Relaxed point defects in PmAlO3 (R-3c)

Each is one defect in a periodic cell, named by the atoms that it adds and removes. Nearby atoms may have rearranged, and its site needn't be the most stable one. Unless it was free, the lattice is the bulk crystal's, which may come from another functional.

One interstitial H atom (Al4HO12Pm4, net moment 1 μB), relaxed in r2SCAN with the lattice free:
21
Lattice="-5.2926 0.0068 -0.0134 2.6404 4.5974 0.0157 -13.2434 -7.6677 -8.8273" pbc="T T T"
O -13.258 -5.961 -7.971
Pm -15.793 -6.094 -7.924
O -14.373 -3.625 -7.913
O -11.749 -3.786 -7.488
Al -13.297 -4.542 -6.661
H -9.229 -1.716 -6.35
O -6.878 -0.791 -5.834
Pm -10.652 -3.118 -5.508
O -8.069 -3.178 -5.316
O -9.533 -0.796 -5.272
Al -7.94 -1.517 -4.419
O -6.409 -2.114 -3.479
O -7.817 0.142 -3.495
Pm -5.335 0.054 -3.292
O -9.05 -2.213 -3.052
Al -2.637 1.571 -2.253
O -4.13 0.784 -1.387
O -1.489 0.598 -1.061
Pm 0.02 3.096 -1.1
O -2.719 3.005 -1.001
Al -5.27 0.045 -0.042
